Relaxed point defects in ScZrN2 (P4/mmm)

Each is one defect in a periodic cell, named by the atoms that it adds and removes. Nearby atoms may have rearranged, and its site needn't be the most stable one. Unless it was free, the lattice is the bulk crystal's, which may come from another functional.

Ge in place of one Sc atom (GeN34Sc16Zr17), relaxed in r2SCAN:
68
Lattice="3.2126 0 9.0632 6.4252 -6.4252 -4.5316 9.6378 3.2126 0" pbc="T T T"
N 11.248 -4.817 -4.53
Zr 8.039 -4.81 -2.262
Zr 11.249 -4.815 -2.266
N 3.216 -3.21 -2.264
N 6.429 -3.216 -2.269
N 9.643 -3.208 -2.266
N 12.861 -3.211 -2.267
Zr 8.035 -1.604 -2.264
Zr 11.248 -1.604 -2.261
Zr 14.455 -1.601 -2.262
N 16.067 -3.211 -2.216
N 8.036 -4.817 0.001
N 11.249 -4.816 0
Sc 6.433 -3.213 0
Sc 9.641 -3.211 0.001
Sc 12.854 -3.214 0.001
Sc 16.066 -3.212 0.029
N 4.824 -1.608 -0.001
N 8.035 -1.611 0.001
N 11.249 -1.61 0.002
N 14.463 -1.607 0.002
Ge 0.004 0.001 0.002
Sc 3.21 0.004 0.002
Sc 6.412 -0.015 0.002
Sc 9.641 0.004 0.001
Sc 12.871 -0.016 0.002
N 7.987 1.557 0.003
N 11.293 1.56 0
Zr 8.032 -4.809 2.263
Zr 11.252 -4.811 2.261
N 6.429 -3.21 2.269
N 9.642 -3.214 2.271
N 12.856 -3.21 2.27
N 16.074 -3.211 2.273
Zr 4.823 -1.605 2.265
Zr 8.036 -1.604 2.268
Zr 11.247 -1.604 2.266
Zr 14.46 -1.603 2.269
N 3.209 0.003 2.261
N 6.427 0.001 2.265
N 9.641 0.006 2.263
N 12.854 0.001 2.265
Zr 8.031 1.603 2.273
Zr 11.25 1.6 2.271
N 7.989 -4.767 4.534
N 11.297 -4.765 4.532
Sc 6.411 -3.192 4.533
Sc 9.642 -3.213 4.533
Sc 12.871 -3.193 4.533
Sc 16.073 -3.212 4.532
N 4.819 -1.601 4.532
N 8.034 -1.599 4.532
N 11.248 -1.598 4.533
N 14.459 -1.6 4.535
Sc 3.217 0.004 4.505
Sc 6.429 0.006 4.533
Sc 9.642 0.002 4.533
Sc 12.85 0.005 4.534
N 8.034 1.608 4.534
N 11.247 1.608 4.533
Zr 4.827 -1.607 6.796
Zr 8.035 -1.604 6.795
N 3.216 0.003 6.75
N 6.422 0.003 6.801
N 9.64 0 6.801
N 12.854 0.007 6.804
Zr 8.034 1.607 6.801
Zr 11.244 1.601 6.796

Ge in place of one Zr atom (GeN34Sc17Zr16), relaxed in r2SCAN:
68
Lattice="3.2126 0 9.0632 6.4252 -6.4252 -4.5316 9.6378 3.2126 0" pbc="T T T"
Sc 6.436 -6.42 -4.52
Ge 8.031 -4.819 -2.266
Zr 11.244 -4.818 -2.268
N 3.226 -3.204 -2.263
N 6.402 -3.178 -2.264
N 9.665 -3.18 -2.267
N 12.85 -3.213 -2.266
N 16.036 -3.245 -2.264
Zr 11.269 -1.579 -2.266
Zr 14.456 -1.608 -2.263
N 11.233 -4.818 -0.011
Sc 6.437 -3.225 -0.01
Sc 9.627 -3.218 -0.011
Sc 12.854 -3.209 -0.006
Sc 16.071 -3.206 -0.007
N 4.819 -1.606 0
N 8.033 -1.615 -0.005
N 11.246 -1.603 -0.003
N 14.467 -1.607 0
Sc 3.201 0.013 0.01
Sc 6.418 -0.006 -0.004
Sc 9.638 0 0
Sc 12.858 0.006 0.004
N 8.029 1.603 0.003
N 11.243 1.615 0.005
N 8.032 -4.82 0.073
Zr 11.252 -4.819 2.234
Zr 8.024 -4.819 2.298
N 6.435 -3.224 2.266
N 9.641 -3.22 2.267
N 12.843 -3.212 2.263
N 16.07 -3.214 2.268
Zr 4.845 -1.633 2.267
Zr 8.032 -1.604 2.266
Zr 11.244 -1.602 2.264
Zr 14.454 -1.611 2.267
N 3.236 -0.034 2.264
N 6.411 -0.009 2.263
N 9.637 0.002 2.265
N 12.852 0.003 2.266
Zr 8.006 1.579 2.266
Zr 11.243 1.603 2.266
N 8.042 -4.82 4.542
N 11.243 -4.818 4.459
N 14.446 -4.818 4.532
Sc 6.43 -3.21 4.538
Sc 9.651 -3.217 4.542
Sc 12.842 -3.22 4.538
Sc 16.06 -3.216 4.537
N 4.817 -1.606 4.527
N 8.034 -1.607 4.537
N 11.244 -1.611 4.533
N 14.459 -1.607 4.538
Sc 3.2 0.005 4.521
Sc 6.42 -0.003 4.525
Sc 9.634 0 4.533
Sc 12.854 0 4.53
N 8.029 1.607 4.525
N 11.244 1.611 4.53
Zr 4.818 -1.609 6.797
Zr 8.005 -1.579 6.796
Zr 11.245 -1.603 6.798
N 3.209 0.007 6.796
N 6.416 0.011 6.797
N 9.636 -0.003 6.797
N 12.851 -0.002 6.799
Zr 8.034 1.611 6.796
Zr 11.244 1.602 6.799

Ge in place of one N atom (GeN33Sc17Zr17), relaxed in r2SCAN:
68
Lattice="3.2126 0 9.0632 6.4252 -6.4252 -4.5316 9.6378 3.2126 0" pbc="T T T"
Zr 11.231 -4.82 -2.29
N 3.215 -3.212 -2.26
N 12.852 -3.209 -2.267
Zr 11.252 -1.598 -2.257
Zr 14.473 -1.606 -2.269
N 6.406 -3.191 -2.223
N 9.662 -3.182 -2.23
N 16.038 -3.241 -2.22
Zr 8.03 -4.82 -2.095
N 11.246 -4.815 -0.076
Sc 6.42 -3.209 0.016
Sc 9.64 -3.188 -0.001
Sc 12.864 -3.2 -0.017
Sc 16.05 -3.225 0.017
N 4.848 -1.644 0.006
N 8.033 -1.603 -0.003
N 11.25 -1.605 0.001
N 14.458 -1.607 0.001
Sc 3.323 -0.117 -0.001
Sc 6.435 -0.003 -0.005
Sc 9.643 -0.015 -0.001
Sc 12.848 -0.017 0.003
N 11.244 1.55 0.001
N 8.005 1.567 -0.001
Sc 9.527 3.094 0.004
N 8.03 -4.823 0.076
Zr 11.246 -4.818 2.095
N 9.618 -3.183 2.228
N 12.875 -3.185 2.22
Zr 8.045 -4.817 2.29
N 6.43 -3.213 2.274
N 16.062 -3.216 2.267
Zr 4.825 -1.61 2.279
Zr 8.026 -1.602 2.253
Zr 11.246 -1.612 2.273
Zr 14.467 -1.601 2.255
N 3.233 -0.03 2.304
N 6.42 0 2.258
N 9.638 0.001 2.265
N 12.85 -0.001 2.266
Zr 8.021 1.601 2.277
Zr 11.242 1.612 2.258
N 7.984 -4.818 4.543
Ge 11.244 -4.819 4.532
Sc 6.415 -3.21 4.537
Sc 16.063 -3.213 4.532
Sc 9.527 -3.096 4.532
Sc 12.961 -3.094 4.528
N 4.817 -1.61 4.535
N 8.002 -1.569 4.525
N 14.484 -1.567 4.533
N 11.245 -1.55 4.531
Sc 3.211 -0.025 4.533
Sc 6.43 -0.003 4.516
Sc 9.64 0.017 4.528
Sc 12.846 0.015 4.532
N 8.03 1.607 4.53
N 11.238 1.605 4.531
Zr 4.82 -1.595 6.805
Zr 8.031 -1.606 6.797
Zr 11.243 -1.618 6.79
N 3.188 -0.031 6.762
N 6.444 -0.021 6.754
N 9.635 -0.001 6.791
N 12.85 0 6.797
Zr 8.015 1.606 6.801
Zr 11.236 1.598 6.788
N 8.079 1.605 9.052

Fe in place of one Sc atom (FeN34Sc16Zr17, net moment 3.5 μB), relaxed in r2SCAN:
68
Lattice="3.2126 0 9.0632 6.4252 -6.4252 -4.5316 9.6378 3.2126 0" pbc="T T T"
Zr 8.012 -4.836 -2.3
Zr 11.247 -4.819 -2.274
N 3.213 -3.213 -2.266
N 6.426 -3.219 -2.274
N 9.635 -3.216 -2.267
N 12.856 -3.213 -2.269
Zr 8.031 -1.606 -2.266
Zr 11.25 -1.6 -2.265
Zr 14.475 -1.627 -2.294
N 16.064 -3.214 -2.212
N 8.032 -4.82 0
N 11.242 -4.819 0.002
Sc 6.428 -3.219 -0.001
Sc 9.637 -3.217 0.001
Sc 12.852 -3.215 -0.001
Sc 16.066 -3.215 0.018
N 4.823 -1.609 -0.002
N 8.033 -1.612 -0.002
N 11.243 -1.613 0
N 14.458 -1.609 -0.003
Fe 0 0 0
Sc 3.2 0 -0.001
Sc 6.42 -0.007 0.001
Sc 9.638 0.011 -0.001
Sc 12.858 -0.009 0
N 4.819 1.606 0
N 8.006 1.578 0.001
N 11.268 1.58 -0.002
Zr 8.049 1.625 2.237
Zr 11.228 1.622 2.234
Zr 8.048 -4.834 2.297
Zr 11.227 -4.838 2.294
N 6.43 -3.216 2.27
N 9.637 -3.218 2.271
N 12.848 -3.216 2.269
N 16.071 -3.213 2.271
Zr 4.813 -1.609 2.259
Zr 8.027 -1.607 2.267
Zr 11.248 -1.606 2.265
Zr 14.463 -1.603 2.273
N 3.205 0.001 2.26
N 6.428 0.004 2.263
N 9.639 0.005 2.261
N 12.846 0.003 2.262
N 8.007 -4.792 4.534
N 11.269 -4.791 4.53
Sc 6.418 -3.204 4.532
Sc 9.637 -3.223 4.532
Sc 12.856 -3.205 4.531
Sc 16.076 -3.212 4.533
N 4.818 -1.604 4.534
N 8.032 -1.6 4.532
N 11.243 -1.6 4.533
N 14.453 -1.604 4.534
Sc 3.21 0.002 4.513
Sc 6.424 0.003 4.532
Sc 9.639 0.005 4.531
Sc 12.847 0.007 4.532
N 8.033 1.606 4.529
N 11.243 1.607 4.532
N 3.212 0.001 6.743
Zr 4.8 -1.586 6.825
Zr 8.025 -1.612 6.796
N 6.42 0 6.801
N 9.64 0.003 6.799
N 12.85 0.006 6.806
Zr 8.029 1.607 6.806
Zr 11.264 1.624 6.831

Fe in place of one Zr atom (FeN34Sc17Zr16, net moment 3.7 μB), relaxed in r2SCAN:
68
Lattice="3.2126 0 9.0632 6.4252 -6.4252 -4.5316 9.6378 3.2126 0" pbc="T T T"
Sc 6.445 -6.406 -4.505
Fe 8.031 -4.819 -2.266
Zr 11.202 -4.819 -2.267
N 3.228 -3.214 -2.263
N 6.406 -3.187 -2.265
N 9.656 -3.193 -2.267
N 12.85 -3.213 -2.266
N 16.044 -3.232 -2.265
Zr 8.035 -1.648 -2.266
Zr 11.259 -1.588 -2.266
Zr 14.499 -1.606 -2.264
N 8.033 -4.82 0.028
N 11.231 -4.818 -0.004
Sc 6.451 -3.238 -0.029
Sc 9.618 -3.232 -0.027
Sc 12.851 -3.211 -0.01
Sc 16.082 -3.194 -0.024
N 4.819 -1.606 0
N 8.033 -1.619 -0.004
N 11.246 -1.605 -0.001
N 14.468 -1.608 -0.001
Sc 3.187 0.025 0.029
Sc 6.417 -0.008 -0.003
Sc 9.638 0 0
Sc 12.859 0.008 0.003
N 8.03 1.605 0.001
N 11.243 1.619 0.004
Zr 8.028 -4.815 2.272
Zr 11.248 -4.823 2.259
N 6.429 -3.222 2.264
N 9.642 -3.219 2.266
N 12.844 -3.209 2.266
N 16.07 -3.216 2.266
Zr 4.838 -1.62 2.265
Zr 8.031 -1.606 2.266
Zr 11.24 -1.603 2.265
Zr 14.459 -1.61 2.266
N 3.232 -0.025 2.265
N 6.409 0.002 2.263
N 9.645 0.008 2.265
N 12.846 0.007 2.266
Zr 8.017 1.588 2.266
Zr 11.24 1.648 2.266
N 8.044 -4.819 4.536
N 11.243 -4.818 4.503
N 14.445 -4.817 4.533
Sc 6.435 -3.211 4.539
Sc 16.062 -3.214 4.542
N 4.817 -1.605 4.529
N 8.033 -1.607 4.534
N 11.243 -1.615 4.533
N 14.459 -1.608 4.535
Sc 3.19 0.02 4.504
Sc 6.416 -0.001 4.524
Sc 9.634 -0.001 4.533
Sc 12.854 0.001 4.53
N 8.029 1.608 4.529
N 11.245 1.615 4.53
Sc 9.661 -3.232 4.559
Sc 12.831 -3.231 4.556
Zr 4.82 -1.607 6.797
Zr 8.012 -1.593 6.799
N 3.208 0.006 6.798
N 6.422 0.01 6.799
N 9.643 -0.007 6.798
N 12.843 -0.008 6.798
Zr 8.029 1.61 6.797
Zr 11.248 1.603 6.798

Fe in place of one N atom (FeN33Sc17Zr17), relaxed in r2SCAN:
68
Lattice="3.2126 0 9.0632 6.4252 -6.4252 -4.5316 9.6378 3.2126 0" pbc="T T T"
Zr 8.071 -4.779 -2.268
Zr 11.244 -4.819 -2.266
N 6.427 -3.162 -2.267
N 9.657 -3.187 -2.265
N 12.807 -3.209 -2.263
Fe 16.063 -3.213 -2.266
Zr 11.246 -1.598 -2.264
Zr 14.419 -1.559 -2.262
N 8.066 -4.781 0.041
N 11.245 -4.818 -0.004
Sc 6.425 -3.22 -0.003
Sc 9.641 -3.21 0.003
Sc 12.862 -3.21 -0.003
N 4.821 -1.604 -0.002
N 8.031 -1.606 0
N 11.242 -1.608 0.002
N 14.425 -1.575 0.05
Sc 3.201 -0.002 0.003
Sc 6.422 -0.003 -0.003
Sc 9.638 0.008 0.003
Sc 12.85 0 0
N 4.818 1.605 0.004
N 7.997 1.569 -0.041
N 11.276 1.575 -0.05
Sc 16.065 -3.218 0.073
Zr 8.032 -4.807 2.266
Zr 11.251 -4.81 2.262
N 6.421 -3.212 2.26
N 9.642 -3.211 2.268
N 12.856 -3.215 2.262
N 16.062 -3.216 2.289
Zr 4.817 -1.615 2.264
Zr 8.036 -1.613 2.265
Zr 11.243 -1.61 2.268
Zr 14.456 -1.609 2.268
N 9.636 -0.05 2.267
N 3.256 -0.004 2.263
N 6.406 -0.026 2.265
N 12.868 -0.023 2.273
Zr 7.992 1.566 2.268
Zr 11.282 1.559 2.262
N 7.997 -4.781 4.488
N 11.28 -4.782 4.482
Sc 6.426 -3.213 4.525
Sc 9.64 -3.215 4.535
Sc 12.854 -3.211 4.527
Sc 16.071 -3.213 4.543
N 4.817 -1.605 4.525
N 8.035 -1.605 4.53
N 11.241 -1.608 4.533
N 14.459 -1.608 4.539
Sc 3.204 0 4.52
Sc 6.422 -0.001 4.536
Sc 9.636 0.003 4.528
Sc 12.85 0.001 4.538
N 7.996 1.57 4.581
N 11.279 1.568 4.575
N 6.408 -3.19 6.79
Zr 4.819 -1.604 6.795
Zr 8.033 -1.602 6.795
Zr 11.239 -1.599 6.798
N 3.214 0.004 6.774
N 6.419 0.003 6.801
N 9.633 -0.002 6.795
N 12.854 -0.001 6.803
Zr 8.025 1.597 6.802
Zr 11.244 1.594 6.798
Sc 3.21 0.006 8.99

Pd in place of one Sc atom (N34PdSc16Zr17), relaxed in r2SCAN:
68
Lattice="3.2126 0 9.0632 6.4252 -6.4252 -4.5316 9.6378 3.2126 0" pbc="T T T"
Zr 8.006 -4.829 -2.305
Zr 11.249 -4.813 -2.278
N 6.424 -3.223 -2.279
N 9.635 -3.209 -2.256
N 12.852 -3.212 -2.268
Zr 11.249 -1.597 -2.26
Zr 14.471 -1.636 -2.318
N 16.019 -3.212 -2.111
N 8.027 -4.811 -0.009
N 11.241 -4.816 0.005
Sc 6.428 -3.224 -0.003
Sc 9.633 -3.215 0.004
Sc 12.852 -3.218 -0.002
Sc 16.066 -3.217 0.034
N 4.825 -1.621 -0.002
N 8.029 -1.626 0
N 11.24 -1.637 0.002
N 14.46 -1.616 0.008
Pd 0.574 0 0.013
Sc 3.227 0.001 -0.004
Sc 6.404 -0.022 0.002
Sc 9.63 0.025 0
Sc 12.876 -0.034 -0.001
N 11.359 1.407 -0.003
N 7.908 1.505 0.002
N 4.816 1.605 0.002
Zr 8.04 1.627 2.222
Zr 11.217 1.621 2.227
Zr 8.039 -4.835 2.321
Zr 11.221 -4.832 2.304
N 6.421 -3.209 2.269
N 9.635 -3.221 2.274
N 12.846 -3.211 2.262
N 16.066 -3.21 2.282
Zr 4.81 -1.611 2.259
Zr 8.023 -1.606 2.269
Zr 11.244 -1.603 2.268
Zr 14.464 -1.6 2.281
N 3.203 0.003 2.252
N 6.42 0.002 2.27
N 9.636 0.012 2.258
N 12.845 0.001 2.271
N 7.903 -4.712 4.533
N 11.355 -4.616 4.529
Sc 6.4 -3.184 4.535
Sc 9.631 -3.232 4.533
Sc 12.873 -3.178 4.534
Sc 16.093 -3.212 4.538
N 4.804 -1.588 4.537
N 8.025 -1.583 4.532
N 11.236 -1.572 4.535
N 14.441 -1.586 4.535
Sc 3.201 0.008 4.5
Sc 6.419 0.007 4.534
Sc 9.632 0.009 4.53
Sc 12.835 0.018 4.538
N 8.024 1.604 4.539
N 11.236 1.606 4.521
N 3.164 0.005 6.643
Zr 4.79 -1.583 6.835
Zr 8.024 -1.615 6.789
Zr 11.24 -1.599 6.798
N 6.416 0.003 6.803
N 9.634 0.001 6.794
N 12.846 0.016 6.812
N 16.058 0.001 6.795
Zr 8.029 1.608 6.81
Zr 11.253 1.628 6.855

Pd in place of one Zr atom (N34PdSc17Zr16), relaxed in r2SCAN:
68
Lattice="3.2126 0 9.0632 6.4252 -6.4252 -4.5316 9.6378 3.2126 0" pbc="T T T"
Sc 6.449 -6.388 -4.49
Zr 11.225 -4.826 -2.281
N 15.945 -3.298 -2.282
N 12.843 -3.213 -2.269
N 6.316 -3.125 -2.283
N 9.743 -3.044 -2.299
Zr 8.014 -1.658 -2.268
Zr 11.278 -1.57 -2.267
Zr 14.513 -1.6 -2.263
Pd 8.507 -4.796 -1.99
N 11.237 -4.815 -0.024
Sc 6.458 -3.254 -0.044
Sc 9.618 -3.219 -0.032
Sc 12.859 -3.209 -0.019
Sc 16.087 -3.184 -0.036
N 4.817 -1.611 -0.005
N 8.037 -1.627 -0.012
N 11.248 -1.596 0.003
N 14.472 -1.609 0.001
Sc 3.166 0.039 0.039
Sc 6.41 -0.016 -0.009
Sc 9.631 0.009 -0.006
Sc 12.865 0.017 0.007
N 8.023 1.6 -0.008
N 11.237 1.63 0.007
N 7.987 -4.823 0.181
Zr 11.246 -4.816 2.236
N 3.302 -0.162 2.236
Zr 8.036 -4.809 2.295
N 6.421 -3.233 2.272
N 9.645 -3.206 2.254
N 12.845 -3.195 2.26
N 16.061 -3.223 2.275
Zr 4.856 -1.634 2.263
Zr 8.029 -1.61 2.264
Zr 11.229 -1.601 2.266
Zr 14.467 -1.617 2.266
N 6.393 -0.006 2.255
N 9.648 0.009 2.26
N 12.843 -0.01 2.266
Zr 8.006 1.569 2.264
Zr 11.229 1.66 2.262
N 11.206 -4.815 4.363
N 8.041 -4.817 4.548
N 14.435 -4.814 4.533
Sc 6.44 -3.203 4.546
Sc 16.061 -3.215 4.545
N 4.813 -1.608 4.531
N 8.027 -1.601 4.53
N 11.24 -1.619 4.531
N 14.463 -1.601 4.529
Sc 3.188 0.013 4.5
Sc 6.414 -0.003 4.515
Sc 9.624 -0.002 4.532
Sc 12.853 0.002 4.529
N 8.025 1.608 4.529
N 11.246 1.623 4.53
Sc 9.661 -3.24 4.572
Sc 12.814 -3.24 4.566
N 6.434 -3.199 6.799
Zr 4.822 -1.587 6.799
Zr 7.998 -1.573 6.799
N 3.204 -0.007 6.79
N 6.407 0.026 6.793
N 9.649 -0.001 6.793
N 12.844 0.006 6.798
Zr 8.022 1.603 6.794
Zr 11.234 1.608 6.799

Pd in place of one N atom (N33PdSc17Zr17), relaxed in r2SCAN:
68
Lattice="3.2126 0 9.0632 6.4252 -6.4252 -4.5316 9.6378 3.2126 0" pbc="T T T"
Zr 11.226 -4.82 -2.279
N 3.216 -3.211 -2.262
N 9.651 -3.191 -2.251
N 12.854 -3.209 -2.273
Zr 8.032 -1.622 -2.271
Zr 14.479 -1.606 -2.265
N 6.419 -3.205 -2.239
N 16.047 -3.23 -2.236
Zr 11.255 -1.595 -2.246
Zr 8.029 -4.819 -2.043
N 11.247 -4.815 -0.065
Sc 6.411 -3.201 0.018
Sc 9.64 -3.178 -0.002
Sc 12.867 -3.195 -0.018
Sc 16.047 -3.23 0.018
N 4.842 -1.636 0.01
N 8.032 -1.6 -0.004
N 11.252 -1.601 0.002
N 14.458 -1.606 -0.002
Sc 3.351 -0.144 0.001
Sc 6.445 0.002 -0.005
Sc 9.644 -0.019 -0.001
Sc 12.843 -0.024 0.002
N 8.009 1.574 0
N 11.244 1.563 0
Sc 9.502 3.067 0.001
N 8.029 -4.823 0.065
Zr 11.246 -4.818 2.043
N 9.626 -3.192 2.25
N 12.867 -3.195 2.236
Zr 8.024 -1.602 2.246
Zr 14.468 -1.599 2.245
Zr 8.049 -4.818 2.279
N 6.431 -3.212 2.275
N 16.059 -3.216 2.273
Zr 4.826 -1.611 2.285
Zr 11.244 -1.619 2.269
N 3.224 -0.02 2.282
N 6.419 -0.001 2.257
N 9.636 0.001 2.263
N 12.853 -0.001 2.269
Zr 8.021 1.599 2.286
Zr 11.244 1.619 2.263
N 7.997 -4.818 4.541
Pd 11.244 -4.819 4.532
Sc 6.405 -3.215 4.537
Sc 16.063 -3.213 4.532
Sc 9.499 -3.069 4.531
Sc 12.987 -3.067 4.53
N 4.819 -1.613 4.535
N 8.009 -1.576 4.521
N 11.244 -1.563 4.531
N 14.479 -1.574 4.531
Sc 3.21 -0.035 4.533
Sc 6.44 -0.012 4.514
Sc 9.646 0.024 4.53
Sc 12.844 0.019 4.533
N 8.03 1.606 4.533
N 11.236 1.601 4.529
Zr 4.819 -1.59 6.803
Zr 8.031 -1.606 6.797
N 3.2 -0.021 6.782
N 6.432 -0.008 6.771
N 9.634 -0.002 6.794
N 12.85 0 6.797
Zr 8.01 1.606 6.797
Zr 11.233 1.595 6.778
N 8.066 1.605 9.054

Rh in place of one Sc atom (N34RhSc16Zr17, net moment 2.1 μB), relaxed in r2SCAN:
68
Lattice="3.2126 0 9.0632 6.4252 -6.4252 -4.5316 9.6378 3.2126 0" pbc="T T T"
Zr 8.018 -4.828 -2.297
Zr 11.248 -4.817 -2.276
N 3.213 -3.213 -2.266
N 6.426 -3.227 -2.279
N 9.635 -3.216 -2.266
N 12.865 -3.213 -2.273
Zr 8.031 -1.606 -2.266
Zr 11.248 -1.602 -2.262
Zr 14.47 -1.623 -2.291
N 16.065 -3.213 -2.152
N 8.033 -4.817 0.001
N 11.244 -4.817 0.004
Sc 6.43 -3.219 -0.003
Sc 9.638 -3.214 0.002
Sc 12.852 -3.216 -0.003
Sc 16.065 -3.217 0.036
N 4.825 -1.613 -0.002
N 8.035 -1.619 -0.002
N 11.244 -1.619 0
N 14.46 -1.612 -0.006
Rh 0 0 0
Sc 3.186 0.002 -0.001
Sc 6.408 -0.018 0.001
Sc 9.637 0.022 -0.001
Sc 12.867 -0.02 0.002
N 7.949 1.517 0.002
N 11.328 1.517 -0.002
N 4.819 1.606 0
Zr 8.042 1.617 2.243
Zr 11.231 1.614 2.236
Zr 8.045 -4.827 2.295
Zr 11.233 -4.83 2.289
N 6.429 -3.217 2.269
N 9.636 -3.226 2.275
N 12.849 -3.217 2.268
N 16.079 -3.212 2.277
Zr 4.815 -1.609 2.257
Zr 8.03 -1.606 2.267
Zr 11.246 -1.606 2.264
Zr 14.461 -1.604 2.275
N 3.196 0 2.255
N 6.427 0.004 2.264
N 9.639 0.013 2.256
N 12.846 0.005 2.263
N 7.948 -4.729 4.534
N 11.326 -4.73 4.53
Sc 6.409 -3.193 4.53
Sc 9.639 -3.234 4.533
Sc 12.868 -3.195 4.53
Sc 16.09 -3.214 4.533
N 4.815 -1.601 4.537
N 8.032 -1.594 4.532
N 11.241 -1.594 4.534
N 14.451 -1.6 4.534
Sc 3.21 0.005 4.496
Sc 6.423 0.004 4.535
Sc 9.637 0.001 4.529
Sc 12.845 0.006 4.534
N 8.032 1.605 4.527
N 11.243 1.605 4.53
N 3.21 0 6.684
Zr 4.805 -1.589 6.823
Zr 8.027 -1.611 6.794
N 6.411 0.001 6.804
N 9.64 0.004 6.797
N 12.85 0.014 6.811
Zr 8.027 1.604 6.808
Zr 11.258 1.615 6.829

Rh in place of one Zr atom (N34RhSc17Zr16, net moment 2.1 μB), relaxed in r2SCAN:
68
Lattice="3.2126 0 9.0632 6.4252 -6.4252 -4.5316 9.6378 3.2126 0" pbc="T T T"
Sc 6.452 -6.403 -4.494
Rh 8.031 -4.819 -2.266
Zr 11.21 -4.821 -2.271
N 15.989 -3.288 -2.263
N 3.237 -3.212 -2.26
N 12.85 -3.213 -2.266
N 6.359 -3.134 -2.263
N 9.712 -3.137 -2.269
Zr 8.034 -1.636 -2.265
Zr 11.269 -1.569 -2.267
Zr 14.491 -1.604 -2.26
N 11.22 -4.819 -0.014
Sc 6.455 -3.243 -0.034
Sc 9.611 -3.235 -0.037
Sc 12.854 -3.209 -0.015
Sc 16.085 -3.191 -0.028
N 4.819 -1.606 0
N 8.034 -1.629 -0.011
N 11.246 -1.604 0.001
N 14.479 -1.609 -0.002
Sc 3.183 0.03 0.034
Sc 6.414 -0.012 -0.005
Sc 9.638 0 0
Sc 12.862 0.012 0.005
N 8.029 1.604 -0.001
N 11.242 1.629 0.011
N 8.034 -4.82 0.119
Zr 11.251 -4.824 2.238
Zr 8.024 -4.814 2.293
N 6.432 -3.23 2.265
N 9.645 -3.219 2.265
N 12.843 -3.207 2.264
N 16.071 -3.218 2.268
Zr 4.854 -1.634 2.268
Zr 8.032 -1.605 2.267
Zr 11.238 -1.603 2.265
Zr 14.457 -1.611 2.266
N 3.279 -0.079 2.263
N 6.401 0 2.26
N 9.649 0.008 2.264
N 12.844 0.005 2.266
Zr 8.007 1.569 2.267
Zr 11.241 1.636 2.265
N 11.242 -4.818 4.412
N 8.056 -4.819 4.546
N 14.435 -4.817 4.533
Sc 6.436 -3.207 4.544
Sc 16.059 -3.216 4.547
N 4.815 -1.604 4.528
N 8.035 -1.608 4.536
N 11.242 -1.623 4.535
N 14.46 -1.609 4.537
Sc 3.186 0.02 4.495
Sc 6.414 -0.005 4.519
Sc 9.631 -0.002 4.534
Sc 12.857 0.002 4.529
N 8.028 1.609 4.527
N 11.246 1.623 4.528
Sc 9.664 -3.233 4.568
Sc 12.828 -3.234 4.56
Zr 4.819 -1.607 6.797
Zr 7.996 -1.579 6.795
N 3.206 0.006 6.798
N 6.418 0.017 6.798
N 9.644 -0.005 6.797
N 12.839 -0.008 6.799
Zr 8.031 1.611 6.797
Zr 11.25 1.603 6.798

Rh in place of one N atom (N33RhSc17Zr17), relaxed in r2SCAN:
68
Lattice="3.2126 0 9.0632 6.4252 -6.4252 -4.5316 9.6378 3.2126 0" pbc="T T T"
Zr 11.233 -4.82 -2.277
N 3.216 -3.211 -2.263
N 12.853 -3.21 -2.271
Zr 8.031 -1.616 -2.268
Zr 14.471 -1.605 -2.264
N 6.413 -3.199 -2.231
N 9.656 -3.187 -2.241
N 16.041 -3.235 -2.229
Zr 11.254 -1.596 -2.248
Zr 8.028 -4.819 -2.085
N 11.247 -4.815 -0.054
Sc 6.413 -3.203 0.017
Sc 9.64 -3.183 -0.002
Sc 12.864 -3.198 -0.016
Sc 16.049 -3.227 0.016
N 4.837 -1.631 0.009
N 8.032 -1.601 -0.004
N 11.251 -1.603 0.002
N 14.459 -1.606 -0.002
Sc 3.325 -0.116 0.002
Sc 6.44 0.002 -0.004
Sc 9.643 -0.015 -0.001
Sc 12.844 -0.018 0.002
N 11.244 1.549 0.001
N 4.869 1.605 -0.009
N 8.015 1.579 0
Sc 9.527 3.093 0.001
N 8.029 -4.822 0.054
Zr 11.248 -4.819 2.085
N 9.621 -3.188 2.241
N 12.872 -3.19 2.229
Zr 8.024 -1.601 2.248
Zr 14.466 -1.598 2.246
Zr 8.043 -4.818 2.277
N 6.432 -3.212 2.273
N 16.061 -3.215 2.271
Zr 4.827 -1.611 2.284
Zr 11.245 -1.613 2.266
N 3.23 -0.024 2.291
N 6.419 0 2.259
N 9.636 0.001 2.263
N 12.852 -0.001 2.269
Zr 8.022 1.598 2.285
Zr 11.243 1.613 2.266
N 7.981 -4.817 4.541
Rh 11.244 -4.819 4.532
Sc 6.411 -3.215 4.535
Sc 16.063 -3.213 4.532
Sc 9.525 -3.096 4.53
Sc 12.961 -3.093 4.531
N 4.819 -1.611 4.536
N 8.013 -1.582 4.523
N 14.473 -1.579 4.532
N 11.244 -1.549 4.531
Sc 3.21 -0.03 4.534
Sc 6.437 -0.01 4.515
Sc 9.644 0.018 4.53
Sc 12.845 0.015 4.532
N 8.029 1.606 4.533
N 11.237 1.603 4.53
Zr 4.82 -1.597 6.799
Zr 8.031 -1.606 6.797
N 3.195 -0.026 6.773
N 6.438 -0.014 6.763
N 9.634 -0.001 6.795
N 12.85 0 6.797
Zr 8.017 1.605 6.795
Zr 11.235 1.596 6.779
